Relaxed point defects in CuSeSr2O3Sc (P4/nmm)

Each is one defect in a periodic cell, named by the atoms that it adds and removes. Nearby atoms may have rearranged, and its site needn't be the most stable one. Unless it was free, the lattice is the bulk crystal's, which may come from another functional.

Sr in place of one Se atom (Cu16O48Sc16Se15Sr33, charge -1, atomic moments summing to 0.6 μB), relaxed in r2SCAN:
128
Lattice="8.1406 8.1406 0 -8.1406 8.1406 0 0 0 15.7146" pbc="T T T"
Cu 1.019 7.147 0.001
Cu -0.944 9.161 0.002
Cu 2.973 9.162 0.002
Cu 1.006 2.803 0.128
Cu -0.815 0.992 0.241
Cu -7.14 7.355 0.224
Cu -5.304 9.135 0.216
Se -3.053 5.089 1.393
Se 5.089 5.09 1.393
Se 1.018 5.101 1.486
Se -2.94 9.161 1.482
Se 4.967 9.157 1.482
Se 1.017 13.184 1.477
Se 1.016 9.147 1.568
Sr 1.031 1.076 2.364
Sr -1.182 3.174 2.902
Sr -4.945 7.003 2.897
Sr 6.981 7.008 2.899
Sr -1.012 7.119 2.926
Sr 3.046 7.121 2.927
Sr -1.008 11.196 2.926
Sr 3.042 11.193 2.926
Sr -4.922 11.32 2.903
O -0.963 1.022 4.348
O 1.019 2.983 4.334
O -7.122 7.194 4.321
O -5.143 9.163 4.353
O -5.081 5.091 4.531
O -1.027 5.084 4.539
O 3.063 5.085 4.532
O -3.039 7.116 4.534
O 5.073 7.118 4.538
O -3.035 11.202 4.531
O 5.069 11.202 4.532
O -1.023 13.232 4.541
O 1.017 7.094 4.565
O -1.037 9.157 4.581
O 3.072 9.158 4.592
O 1.017 11.221 4.574
Sc 1.018 5.028 4.795
Sc -3.096 9.158 4.803
Sc 1.016 9.157 4.806
Sc 5.132 9.159 4.807
Sc 1.018 13.289 4.797
Sc -3.056 5.09 4.878
Sc 5.091 5.091 4.878
Sc -7.126 9.152 5.024
Sr -0.985 7.148 6.471
Sr 3.019 7.138 6.47
Sr -0.994 11.166 6.47
Sr 3.028 11.179 6.47
Sr -1.072 3.092 6.576
Sr -5.041 7.076 6.579
Sr 7.079 7.088 6.579
Sr -5.03 11.243 6.575
O 1.018 4.923 6.78
O -3.057 5.089 6.848
O 5.084 5.085 6.849
O -3.218 9.159 6.785
O 1.01 9.155 6.782
O 5.259 9.163 6.788
O 1.024 13.397 6.781
O -7.132 9.141 6.928
O -1.02 3.072 8.932
O -5.073 7.12 8.934
O -0.97 7.171 8.86
O 3.011 7.187 8.86
O 2.999 11.134 8.861
O -5.087 11.191 8.931
O -0.96 11.151 8.861
O -1.035 15.24 8.934
Sr 1.019 5.036 9.222
Sr -3.098 9.16 9.224
Sr 1.016 9.158 9.178
Sr 5.135 9.161 9.226
Sr 1.02 13.283 9.224
Sr -3.052 5.088 9.271
Sr -7.12 9.158 9.344
Sr -3.05 13.229 9.272
Sc -0.999 7.141 10.846
Sc 3.037 7.141 10.845
Sc -0.999 11.178 10.848
Sc 3.037 11.177 10.848
Sc -1.023 3.059 10.934
Sc 3.06 3.059 10.934
Sc -5.08 7.118 10.936
Sc 7.118 7.118 10.935
O -1.014 5.11 11.143
O 3.052 5.11 11.137
O -3.03 7.125 11.144
O 5.068 7.125 11.147
O -3.031 11.194 11.141
O 5.069 11.193 11.145
O -1.015 13.209 11.148
O 3.052 13.209 11.143
O 1.018 3.058 11.197
O 1.019 7.131 11.217
O -5.083 9.159 11.198
O -1.013 9.159 11.221
O 3.05 9.159 11.224
O 7.12 9.159 11.194
O 1.019 11.189 11.219
O 1.018 15.26 11.194
Sr -3.051 5.09 12.759
Sr 1.019 5.112 12.768
Sr 5.09 5.091 12.758
Sr -3.03 9.159 12.773
Sr 1.019 9.16 12.776
Sr 5.068 9.158 12.774
Sr 1.018 13.207 12.773
Sr -7.122 9.157 12.897
Se -1.055 3.096 14.102
Se 3.095 3.098 14.097
Se -5.048 7.084 14.097
Se 7.084 7.085 14.098
Se -1.016 7.118 14.276
Se 3.055 7.117 14.276
Se -1.018 11.201 14.274
Se 3.056 11.203 14.274
Cu -2.942 2.973 15.671
Cu -0.95 4.989 15.693
Cu 2.986 4.987 15.693
Cu -5.151 5.199 15.691
Cu -3.162 7.206 15.666
Cu 5.199 7.205 15.667
Cu -3.162 11.113 15.668
Cu 1.019 11.142 15.712
Cu -0.954 13.339 15.692

Sr in place of one Cu atom (Cu15O48Sc16Se16Sr33, charge +1), loosely relaxed in r2SCAN:
128
Lattice="8.1406 8.1406 0 -8.1406 8.1406 0 0 0 15.7146" pbc="T T T"
Cu 0.807 3.194 -0.002
Cu -1.025 5.084 0.009
Cu 3.053 9.161 0.005
Cu 1.047 11.158 -0.002
Cu 5.058 11.16 -0.001
Cu -1.02 13.224 0.011
Cu 3.054 5.238 0.078
Cu 3.052 13.093 0.072
Se -3.052 5.059 1.502
Se 1.011 5.108 1.49
Se 5.093 5.111 1.498
Se 1.049 9.155 1.502
Se 5.055 9.157 1.503
Se 1.014 13.19 1.51
Se 0.775 1.028 1.572
Se -2.812 9.16 1.564
Sr -1.051 3.068 3
Sr 3.05 3.105 3.014
Sr -5.089 7.071 3.016
Sr -0.987 7.107 2.994
Sr 3.051 7.132 2.977
Sr 7.09 7.109 2.993
Sr -0.988 11.205 2.998
Sr 3.052 11.18 2.98
O -5.089 9.158 4.426
O 1.017 3.058 4.51
O -1.019 5.089 4.547
O 3.051 5.089 4.506
O -3.055 7.119 4.501
O 1.021 7.12 4.525
O 5.081 7.12 4.528
O 3.051 9.157 4.513
O -3.056 11.197 4.505
O 1.022 11.196 4.532
O 5.08 11.197 4.532
O -1.019 13.229 4.547
O 3.051 13.228 4.509
O 1.016 15.259 4.502
O -1.015 9.158 4.565
O 7.116 9.159 4.568
Sc -7.12 9.159 4.811
Sc -3.059 9.158 4.812
Sc -3.058 5.091 4.863
Sc 1.02 5.087 4.863
Sc 5.082 5.086 4.861
Sc 1.021 9.157 4.854
Sc 5.081 9.158 4.855
Sc 1.02 13.23 4.862
Sr -1.012 3.043 6.5
Sr -5.09 7.145 6.528
Sr -1.024 7.134 6.501
Sr 3.051 7.129 6.51
Sr 7.129 7.134 6.5
Sr -5.088 11.174 6.528
Sr -1.028 11.183 6.5
Sr 3.052 11.187 6.508
O -3.071 5.11 6.83
O 1.035 5.074 6.83
O 5.067 5.07 6.828
O -7.062 9.157 6.79
O -3.116 9.157 6.791
O 1.035 9.154 6.822
O 5.066 9.157 6.822
O 1.034 13.249 6.829
O -0.995 3.037 8.88
O -1.035 7.139 8.881
O 3.055 7.141 8.889
O -5.087 7.193 8.921
O -5.089 11.128 8.924
O -1.038 11.177 8.879
O 3.054 11.172 8.884
O -0.999 15.278 8.88
Sr -3.061 5.095 9.208
Sr 1.03 5.082 9.21
Sr 5.077 5.081 9.208
Sr -7.101 9.159 9.181
Sr -3.072 9.158 9.182
Sr 1.023 9.156 9.199
Sr 5.083 9.158 9.199
Sr 1.029 13.237 9.207
Sc -1.014 3.05 10.847
Sc -1.018 7.126 10.848
Sc 7.126 7.126 10.847
Sc -1.019 11.19 10.845
Sc -5.087 7.129 10.9
Sc 3.054 7.128 10.856
Sc -5.086 11.189 10.903
Sc 3.054 11.187 10.85
O 3.054 5.093 11.149
O 3.054 13.224 11.14
O -1.016 1.018 11.199
O -3.049 3.047 11.177
O 1.015 3.053 11.212
O -1.016 5.088 11.165
O -7.126 7.125 11.21
O -3.048 7.124 11.21
O 1.016 7.128 11.182
O 5.093 7.128 11.183
O -1.017 9.158 11.2
O 3.054 9.159 11.196
O -3.047 11.192 11.21
O 1.016 11.188 11.176
O -1.016 13.228 11.165
O -5.087 9.159 11.295
Sr 0.965 1.02 12.696
Sr -3.037 5.055 12.713
Sr 1.004 5.12 12.72
Sr 5.105 5.121 12.719
Sr -2.998 9.16 12.698
Sr 1.03 9.159 12.733
Sr 5.078 9.158 12.733
Sr 1.005 13.194 12.711
Se -1.059 3.051 14.207
Se 3.056 3.299 14.163
Se -5.086 6.874 14.155
Se -0.99 7.124 14.221
Se 7.105 7.126 14.229
Se 3.056 7.153 14.219
Se -0.983 11.196 14.216
Se 3.053 11.168 14.22
Cu -2.882 6.943 15.712
Cu 1.049 7.151 15.712
Cu 5.06 7.153 15.713
Sr -5.097 9.157 15.685
Cu -0.881 9.161 15.672
Cu 6.989 9.164 15.68
Cu -2.873 11.351 15.707
Cu 0.884 15.031 15.68

Sr in place of one Sc atom (Cu16O48Sc15Se16Sr33, charge -1), relaxed in r2SCAN:
128
Lattice="8.1406 8.1406 0 -8.1406 8.1406 0 0 0 15.7146" pbc="T T T"
Cu -5.053 5.096 0.007
Cu 3.087 5.082 0.007
Cu -5.05 9.157 0.006
Cu -0.991 9.158 0.007
Cu 7.121 9.155 0.012
Se 1.024 5.108 1.419
Se -7.1 9.157 1.409
Se -3.024 9.158 1.441
Se 1.03 9.158 1.448
Se 5.062 9.161 1.41
Se 1.023 13.209 1.416
Se -3.025 5.09 1.458
Se -3.026 13.227 1.455
Sr -1.007 3.069 2.943
Sr -1.007 7.112 2.946
Sr 3.062 7.113 2.927
Sr -1.008 11.206 2.947
Sr 3.061 11.205 2.927
Sr -1.007 15.247 2.944
Sr -5.058 7.129 2.961
Sr -5.057 11.189 2.96
O 6.949 9.158 4.232
O 1.042 3.224 4.319
O 1.042 15.092 4.321
O -5.055 5.066 4.434
O 3.085 5.11 4.434
O -0.978 9.158 4.368
O 1.028 7.137 4.464
O 5.065 7.114 4.513
O -4.897 9.159 4.466
O 3.035 9.158 4.464
O 1.028 11.18 4.459
O 5.065 11.203 4.516
O -1.01 5.117 4.63
O -2.999 7.107 4.564
O -2.999 11.211 4.567
O -1.01 13.2 4.636
Sc -3.038 5.071 4.85
Sc 1.041 5.116 4.85
Sc 1.026 9.159 4.791
Sc 5.056 9.158 4.79
Sr 1.009 1.017 4.92
Sc 5.101 5.106 4.852
Sc -2.978 9.159 4.865
Sc 1.041 13.2 4.851
Sr 3.13 3.267 6.524
Sr -5.007 6.907 6.523
Sr 3.067 7.082 6.514
Sr -0.985 7.203 6.508
Sr -0.98 11.108 6.508
Sr 3.065 11.232 6.513
Sr -1.126 2.942 6.59
Sr 7.011 7.234 6.59
O -3.27 5.063 6.839
O 1.298 5.115 6.839
O 4.862 5.116 6.841
O -2.726 9.157 6.85
O 0.879 9.161 6.787
O 5.153 9.156 6.805
O 1.303 13.197 6.839
O 0.336 1.016 7.132
O -1.099 3.382 8.941
O -0.992 6.919 8.918
O -5.044 7.328 8.901
O 3.048 7.355 8.924
O -5.041 10.983 8.9
O 3.056 10.964 8.925
O -0.998 11.398 8.917
O -1.095 14.931 8.941
Sr -2.977 5.104 9.235
Sr 0.913 5.102 9.211
Sr -3.129 9.158 9.208
Sr 1.107 9.157 9.202
Sr 4.969 9.16 9.226
Sr -2.976 13.209 9.235
Sr 0.914 13.218 9.211
Sr -7.045 9.157 9.293
Sc -1.037 3.079 10.897
Sc -5.086 7.135 10.881
Sc -1.015 7.117 10.899
Sc 3.048 7.129 10.899
Sc -5.086 11.181 10.88
Sc -1.014 11.199 10.899
Sc 3.049 11.186 10.9
Sc -1.037 15.236 10.897
O -5.09 5.093 11.113
O 3.049 5.082 11.111
O -1.014 9.158 11.13
O 7.109 9.158 11.078
O 1.011 3.053 11.184
O -3.052 7.124 11.201
O 1.018 7.123 11.217
O 5.077 7.119 11.235
O -3.052 11.191 11.203
O 1.018 11.193 11.213
O 5.078 11.198 11.239
O 1.011 15.263 11.187
O -1.021 5.099 11.33
O -5.086 9.158 11.315
O 3.053 9.158 11.302
O -1.021 13.217 11.331
Sr 1.01 1.017 12.773
Sr -3.062 5.094 12.781
Sr 1.022 5.086 12.774
Sr 5.078 5.08 12.779
Sr -3.049 9.158 12.77
Sr 1.013 9.158 12.775
Sr 5.086 9.158 12.78
Sr 1.022 13.229 12.773
Se -1.021 3.041 14.214
Se 3.051 3.06 14.225
Se -5.087 7.114 14.224
Se -1.023 7.133 14.222
Se 3.049 7.111 14.22
Se 7.12 7.131 14.214
Se -1.023 11.18 14.219
Se 3.049 11.206 14.221
Cu -3.054 3.064 15.69
Cu 1.005 3.059 15.704
Cu -1.009 5.087 15.696
Cu -3.055 7.124 15.699
Cu 1.012 7.134 15.695
Cu 5.084 7.118 15.691
Cu 3.036 9.157 15.705
Cu -3.053 11.193 15.697
Cu 1.011 11.184 15.695
Cu -1.008 13.223 15.696
Cu 1.007 15.257 15.702

Cu in place of one O atom (Cu17O47Sc16Se16Sr32, charge +1), relaxed in r2SCAN:
128
Lattice="8.1406 8.1406 0 -8.1406 8.1406 0 0 0 15.7146" pbc="T T T"
Cu -1.012 5.133 -0.001
Cu 3.025 5.128 0.001
Cu -5.046 9.156 0.004
Cu -1.015 9.158 0.015
Cu 3.03 9.156 0.013
Cu 7.053 9.158 -0.001
Cu 1.022 11.174 -0.001
Cu -1.012 13.184 -0.001
Cu 3.025 13.186 0.004
Se 1.007 1.017 1.463
Se -3.062 5.091 1.452
Se 1.009 5.105 1.48
Se 5.078 5.088 1.452
Se -3.052 9.16 1.484
Se 1.011 9.159 1.489
Se 5.066 9.159 1.481
Se 1.006 13.213 1.481
Sr -1.074 3.099 2.895
Sr 3.086 3.098 2.895
Sr -5.054 7.078 2.896
Sr -1.015 7.132 2.94
Sr 3.038 7.131 2.945
Sr 7.066 7.078 2.896
Sr -1.016 11.185 2.941
Sr 3.039 11.187 2.944
Sc 1.005 1.018 4.355
O 1.005 3.053 4.414
O 7.112 9.159 4.41
O 1.005 15.265 4.415
O -1.031 5.092 4.488
O 3.046 5.084 4.502
O -3.063 7.125 4.484
O 1.013 7.121 4.507
O 5.079 7.117 4.508
O -5.102 9.159 4.457
O -1.024 9.159 4.505
O 3.05 9.159 4.498
O -3.064 11.193 4.484
O 1.013 11.197 4.507
O 5.078 11.201 4.508
O -1.031 13.226 4.488
O 3.045 13.234 4.503
Sc -3.063 5.095 4.788
Sc 1.007 5.08 4.806
Sc 5.078 5.082 4.788
Sc -3.065 9.159 4.805
Sc 1.012 9.159 4.816
Sc 5.091 9.159 4.812
Sc 1.007 13.237 4.807
Sr -1.143 3.209 6.498
Sr -4.978 7.016 6.493
Sr -1.011 7.144 6.503
Sr 3.036 7.153 6.5
Sr -1.011 11.173 6.503
Sr 3.036 11.164 6.499
Sr -4.978 11.301 6.492
Sr -1.143 15.108 6.499
O -3.051 5.111 6.785
O 0.984 5.061 6.79
O -3.046 9.16 6.79
O 1.021 9.158 6.805
O 5.051 9.16 6.795
O -3.052 13.205 6.785
O 0.982 13.258 6.79
Cu 0.958 1.018 6.902
O -1.118 3.141 8.928
O 7.025 7.033 8.928
O -5.04 7.086 8.931
O -1.032 7.11 8.917
O 3.057 7.075 8.911
O -5.037 11.229 8.93
O -1.036 11.204 8.917
O 3.06 11.239 8.911
Sr -3.05 5.088 9.22
Sr 1.016 5.079 9.205
Sr -3.072 9.157 9.206
Sr 1.009 9.158 9.229
Sr 5.109 9.157 9.207
Sr -3.049 13.23 9.22
Sr 1.016 13.236 9.205
Sr -7.096 9.157 9.619
Sc -1.05 3.082 10.914
Sc 3.077 3.078 10.921
Sc -5.063 7.096 10.921
Sc -1.021 7.122 10.902
Sc 3.05 7.118 10.896
Sc 7.09 7.093 10.914
Sc -1.021 11.192 10.902
Sc 3.05 11.197 10.895
O -1.007 1.017 11.193
O 1.013 3.035 11.21
O -7.129 7.139 11.21
O 1.016 7.123 11.214
O -5.109 9.157 11.236
O -1.018 9.157 11.217
O 3.051 9.158 11.19
O 1.016 11.192 11.213
O -1.02 5.093 11.271
O 3.049 5.089 11.263
O -3.051 7.124 11.261
O 5.078 7.122 11.27
O -3.051 11.191 11.26
O 5.078 11.194 11.269
O -1.021 13.221 11.271
O 3.049 13.226 11.263
Sr -3.055 5.087 12.808
Sr 1.015 5.093 12.78
Sr 5.085 5.086 12.807
Sr -3.048 9.158 12.783
Sr 1.017 9.158 12.767
Sr 5.077 9.158 12.775
Sr 1.014 13.221 12.78
Sr 1.012 1.018 12.894
Se -1.006 7.137 14.246
Se 3.042 7.136 14.242
Se -1.008 11.18 14.247
Se 3.04 11.181 14.244
Se -1.022 3.056 14.278
Se 3.052 3.054 14.278
Se -5.088 7.119 14.278
Se 7.118 7.121 14.277
Cu 1.015 3.116 15.706
Cu -3.014 7.145 15.707
Cu 1.026 7.145 15.713
Cu 5.048 7.139 15.707
Cu -3.014 11.174 15.707
Cu 5.048 11.179 15.707
Cu 1.016 15.2 15.706

Cu in place of one O atom (Cu17O47Sc16Se16Sr32, charge +3), loosely relaxed in r2SCAN:
128
Lattice="8.1406 8.1406 0 -8.1406 8.1406 0 0 0 15.7146" pbc="T T T"
Cu -3.059 7.23 0
Cu 3.052 9.159 0.039
Cu 3.056 5.277 0.089
Cu 3.053 13.031 0.09
Cu -5.093 9.159 1.428
Se -3.019 5.068 1.464
Se 0.986 5.118 1.474
Se 1.012 9.16 1.546
Se 5.089 9.161 1.543
Se 0.984 13.206 1.471
Se -3.016 13.251 1.467
Se 0.838 1.025 1.571
Se -2.883 9.164 1.593
Sr 3.055 3.403 2.881
Sr -5.086 6.774 2.88
Sr -1.052 3.097 2.977
Sr -0.984 7.081 2.979
Sr 3.053 7.183 3.002
Sr 3.054 11.134 3.002
Sr -0.983 11.238 2.982
Sr -1.052 15.223 2.976
O -0.996 1.017 4.522
O 1.225 3.009 4.502
O 3.053 5.205 4.496
O -6.916 7.167 4.501
O -3.257 7.167 4.502
O -1.038 9.16 4.523
O -3.258 11.15 4.508
O 3.054 13.112 4.496
O -3.015 3.047 4.57
O -1.017 5.089 4.61
O 0.981 7.129 4.572
O 5.124 7.128 4.568
O 0.982 11.19 4.572
O -1.016 13.231 4.614
O 3.053 9.159 4.683
Sc 0.915 1.018 4.809
Sc -2.949 9.158 4.81
Sc -3.065 5.079 4.889
Sc 1.031 5.097 4.887
Sc 5.075 5.097 4.89
Sc 1.014 9.159 4.912
Sc 5.093 9.158 4.912
Sc 1.033 13.222 4.889
Sr -1.058 3.015 6.587
Sr 3.049 3.182 6.621
Sr -5.085 6.993 6.619
Sr 3.055 7.047 6.564
Sr -0.976 7.16 6.587
Sr 7.077 7.158 6.586
Sr -0.971 11.158 6.585
Sr 3.053 11.27 6.564
O 1.173 5.084 6.848
O -7.068 9.159 6.764
O -3.106 9.153 6.765
O 1.176 13.233 6.85
O -3.202 5.088 6.85
O 4.931 5.09 6.851
O 0.778 9.161 6.869
O 5.329 9.157 6.869
O -0.999 3.25 8.933
O -1.028 6.909 8.929
O 3.058 7.305 8.936
O 3.053 11.01 8.937
O -1.026 11.403 8.928
O -1.005 15.061 8.933
O -5.087 7.307 8.956
O -5.093 11.005 8.956
Sr -7.01 9.155 9.218
Sr -3.173 9.16 9.212
Sr -2.971 5.082 9.271
Sr 0.938 5.086 9.269
Sr 1.11 9.155 9.265
Sr 4.999 9.159 9.267
Sr -2.974 13.228 9.271
Sr 0.94 13.233 9.269
Sc -1.014 3.058 10.906
Sc -5.087 7.122 10.93
Sc -1.016 7.109 10.898
Sc 3.054 7.125 10.913
Sc -5.088 11.189 10.931
Sc -1.016 11.203 10.898
Sc 3.055 11.187 10.914
Sc -1.014 15.253 10.906
O -1.003 9.156 11.126
O 7.115 9.155 11.143
O -3.048 3.053 11.236
O 3.053 5.087 11.185
O -3.047 7.113 11.243
O 1.016 7.117 11.234
O 5.092 7.117 11.234
O -3.048 11.198 11.243
O 1.016 11.194 11.232
O 3.055 13.224 11.186
O 1.017 3.056 11.251
O -1.016 5.084 11.318
O -5.084 9.156 11.325
O 3.053 9.156 11.303
O -1.016 13.226 11.318
O 1.017 15.255 11.25
Sr 0.953 1.015 12.713
Sr -2.969 9.154 12.69
Sr -3.043 5.065 12.784
Sr 1.009 5.107 12.783
Sr 5.096 5.104 12.782
Sr 1.018 9.155 12.764
Sr 5.087 9.155 12.767
Sr 1.009 13.203 12.782
Se -1.012 3.043 14.272
Se 3.047 3.196 14.29
Se -5.092 6.97 14.293
Se -1.032 7.121 14.28
Se 3.052 7.152 14.255
Se -1.028 11.183 14.273
Se 3.047 11.163 14.252
Se -1.011 15.257 14.276
Cu -5.02 9.152 14.851
Cu -0.856 9.153 15.631
Cu 6.95 9.152 15.623
Cu 1.005 3 15.711
Cu -1.008 5.075 15.706
Cu -7.131 7.198 15.712
Cu 1.032 7.176 15.711
Cu 5.068 7.173 15.712
Cu -3.054 11.107 15.706
Cu 1.03 11.146 15.713
Cu 5.067 11.147 15.71
Cu -1.014 13.213 15.704

Cu in place of one O atom (Cu17O47Sc16Se16Sr32, charge -1, atomic moments summing to 0.7 μB), loosely relaxed in r2SCAN:
128
Lattice="8.1406 8.1406 0 -8.1406 8.1406 0 0 0 15.7146" pbc="T T T"
Cu 1.009 3.066 0
Cu -1.031 5.055 0.001
Cu 3.014 5.103 0.001
Cu -5.126 9.154 0.002
Cu -1.022 9.155 0.01
Cu 3.034 9.153 0.012
Cu 7.071 9.154 0.005
Cu 3.017 13.205 0.004
Cu -1.038 13.253 0.002
Cu 1.005 15.258 0
Se -3.074 5.082 1.443
Se 5.063 5.098 1.443
Se -3.073 9.163 1.446
Se 0.987 1.019 1.453
Se 1 5.098 1.456
Se 1.008 9.159 1.471
Se 5.064 9.16 1.462
Se 0.998 13.222 1.454
Sr -1.063 3.059 2.949
Sr 3.028 3.059 2.922
Sr -5.113 7.12 2.921
Sr -1.029 7.127 2.915
Sr 3.055 7.122 2.943
Sr 7.078 7.121 2.949
Sr -1.029 11.192 2.916
Sr 3.055 11.197 2.942
O 0.987 3.075 4.378
O -1.045 5.113 4.439
O -3.07 7.141 4.408
O 1.015 7.129 4.447
O -5.102 9.16 4.425
O 3.045 9.159 4.394
O 7.073 9.16 4.387
O -3.07 11.178 4.411
O 1.014 11.19 4.445
O -1.044 13.206 4.44
O 0.987 15.244 4.378
O 3.034 5.08 4.51
O -1.021 9.159 4.476
O 3.034 13.24 4.506
O 5.059 7.106 4.567
O 5.059 11.213 4.567
Sc 0.989 1.018 4.705
Sc -3.077 5.126 4.804
Sc 0.996 5.091 4.792
Sc -3.066 9.159 4.776
Sc 1.014 9.159 4.776
Sc -3.077 13.193 4.805
Sc 0.997 13.227 4.792
Sc 5.071 9.16 4.867
Sr -5.018 7.139 6.535
Sr -1.031 7.129 6.499
Sr 2.993 7.191 6.501
Sr 2.994 11.129 6.5
Sr -5.014 11.176 6.536
Sr -1.031 11.188 6.499
Sr -1.07 3.307 6.553
Sr -1.068 15.012 6.554
O 0.868 5.191 6.775
O -3.001 5.29 6.78
O -3.042 9.157 6.771
O 1.084 9.161 6.78
O 4.713 9.159 6.817
O -2.999 13.031 6.781
O 0.872 13.127 6.775
Cu 0.697 1.021 7.089
O -1.305 3.389 8.947
O 3.024 6.876 8.892
O -0.963 7.209 8.937
O -0.965 11.106 8.937
O 3.033 11.436 8.893
O -1.288 14.914 8.946
O -4.902 7.172 8.989
O -4.896 11.141 8.989
Sr 5.286 9.169 9.123
Sr 5.042 5.044 9.195
Sr -3.102 5.133 9.194
Sr 0.993 5.115 9.185
Sr -3.053 9.158 9.203
Sr 0.941 9.158 9.222
Sr 0.991 13.205 9.187
Sr -6.894 9.157 9.533
Sc -1.044 3.11 10.872
Sc -1 7.13 10.929
Sc 3.073 7.102 10.857
Sc -1 11.183 10.929
Sc 3.074 11.212 10.859
Sc -1.043 15.204 10.871
Sc -5.03 7.1 10.968
Sc -5.029 11.214 10.967
O -0.995 1.016 11.066
O 3.069 9.157 11.074
O 1.027 3.055 11.153
O -7.114 7.118 11.158
O 1.045 7.122 11.231
O 1.046 11.191 11.229
O -3.053 3.052 11.3
O -5.062 5.092 11.304
O -0.991 5.114 11.316
O 3.079 5.081 11.302
O -3.015 7.134 11.311
O 5.088 7.119 11.294
O -5.081 9.157 11.336
O -0.977 9.157 11.285
O -3.015 11.179 11.312
O -0.99 13.2 11.319
Sr 5.092 9.156 12.725
Sr 1.004 1.016 12.824
Sr -3.029 5.08 12.814
Sr 1.037 5.093 12.779
Sr -3.018 9.156 12.824
Sr 1.061 9.156 12.764
Sr -3.03 13.233 12.812
Sr 1.037 13.219 12.78
Se -1.002 3.032 14.23
Se 3.074 7.138 14.236
Se 7.138 7.139 14.231
Se 3.074 11.175 14.239
Se 3.055 3.055 14.259
Se -5.086 7.114 14.259
Se -0.985 7.117 14.271
Se -0.98 11.195 14.268
Cu -3.031 3.042 15.7
Cu -3.025 7.14 15.708
Cu 1.072 7.134 15.711
Cu 5.105 7.142 15.7
Cu -3.016 11.191 15.705
Cu 1.074 11.186 15.713

Cu in place of one O atom (Cu17O47Sc16Se16Sr32, charge -3), relaxed in r2SCAN:
128
Lattice="8.1406 8.1406 0 -8.1406 8.1406 0 0 0 15.7146" pbc="T T T"
Cu -1.03 5.058 -0.001
Cu 3.005 5.108 0.001
Cu -1.018 9.225 0.005
Cu 3.031 9.216 0.004
Se 0.986 1.005 1.411
Se 5.067 5.075 1.439
Se -3.07 9.161 1.433
Se 1.004 13.205 1.409
Se -3.066 5.062 1.452
Se 0.994 5.072 1.45
Se 1.008 9.157 1.46
Se 5.059 9.165 1.454
Sr -5.083 7.101 2.92
Sr -1.021 7.12 2.904
Sr 3.026 7.119 2.908
Sr 7.076 7.095 2.945
Sr -1.018 11.247 2.95
Sr -1.026 2.993 2.99
Sr -5.136 11.133 2.95
Sr 3.027 11.249 2.963
O 1.009 15.193 4.121
O -1.022 5.083 4.403
O 3.007 5.063 4.362
O -3.011 7.126 4.397
O 4.994 7.098 4.425
O -5.066 9.112 4.449
O 7.043 9.095 4.409
O -1.011 9.183 4.388
O 3.013 9.188 4.373
O 1 11.235 4.386
O 0.997 3.024 4.452
O 1.001 7.133 4.482
O -3.071 11.189 4.472
O -5.087 5.106 4.593
O 5.063 11.199 4.58
O -1.059 13.234 4.622
Sc 1.005 9.185 4.748
Sc -3.039 5.111 4.844
Sc 0.999 5.063 4.757
Sc 5.012 5.071 4.823
Sc -7.145 9.022 4.823
Sc 5.036 9.143 4.808
Sc -3.037 9.159 4.775
Sc 1.002 13.306 4.946
Sr 2.968 3.081 6.536
Sr -1.007 7.138 6.506
Sr 2.985 7.096 6.51
Sr -0.937 11.131 6.51
Sr 2.961 11.133 6.495
Sr -0.95 3.195 6.568
Sr 6.726 7.103 6.628
Sr -4.817 7.221 6.59
O 0.997 5.103 6.756
O 4.772 5.134 6.785
O -2.891 5.323 6.796
O -2.876 9.044 6.76
O 4.783 8.953 6.769
O 0.982 9.211 6.755
O 1.025 12.65 6.85
Cu -7.374 8.905 7.116
O 2.74 7.079 8.911
O -1.227 11.171 8.927
O 3.376 11.251 8.873
O -1.287 14.666 8.932
O -1.268 3.426 8.97
O -4.759 7.179 9.019
O -0.86 7.16 8.962
O -4.869 11.12 9.014
Sr 0.938 13.423 9.045
Sr 5.237 9.385 9.089
Sr -3.042 5.147 9.185
Sr 0.964 5.145 9.188
Sr 1.006 9.078 9.199
Sr -3.025 9.205 9.182
Sr -3.109 13.087 9.176
Sr -6.817 9.215 9.471
Sc 3.104 11.229 10.825
Sc -1.058 15.221 10.788
Sc -1.018 3.118 10.892
Sc 3.059 7.143 10.856
Sc -0.998 11.229 10.895
Sc -4.999 7.125 10.964
Sc -0.978 7.15 10.956
Sc -5.026 11.216 10.986
O -1.006 1.026 11.056
O -7.105 7.125 11.1
O 1.058 11.221 11.097
O 1.039 3.072 11.194
O 3.068 5.109 11.235
O 5.078 7.135 11.242
O -0.965 9.192 11.241
O 3.062 9.186 11.161
O -3.028 3.068 11.333
O -5.024 5.102 11.262
O -0.965 5.131 11.33
O 1.048 7.159 11.342
O -2.982 7.152 11.356
O -5.05 9.168 11.376
O -3.014 11.21 11.357
O -0.996 13.23 11.37
Sr 5.105 9.161 12.711
Sr 1.052 13.245 12.714
Sr 1 1.011 12.772
Sr -3.013 5.092 12.815
Sr 1.056 5.114 12.796
Sr 5.116 5.129 12.796
Sr -2.993 9.184 12.833
Sr 1.067 9.204 12.761
Se -0.99 3.048 14.21
Se 3.072 3.081 14.244
Se -5.074 7.13 14.233
Se 7.153 7.154 14.209
Se -0.957 11.22 14.229
Se 3.082 11.203 14.215
Se -0.971 7.146 14.282
Se 3.097 7.159 14.256
Cu -3.014 3.032 15.702
Cu 1.028 3.02 15.705
Cu -5.09 5.097 15.697
Cu -3.017 7.104 15.708
Cu 1.081 7.122 15.711
Cu 5.147 7.124 15.705
Cu -5.124 9.17 15.709
Cu 7.065 9.162 15.706
Cu -2.991 11.189 15.706
Cu 1.079 11.186 15.711
Cu -1.046 13.271 15.704
Cu 1.037 15.234 15.701
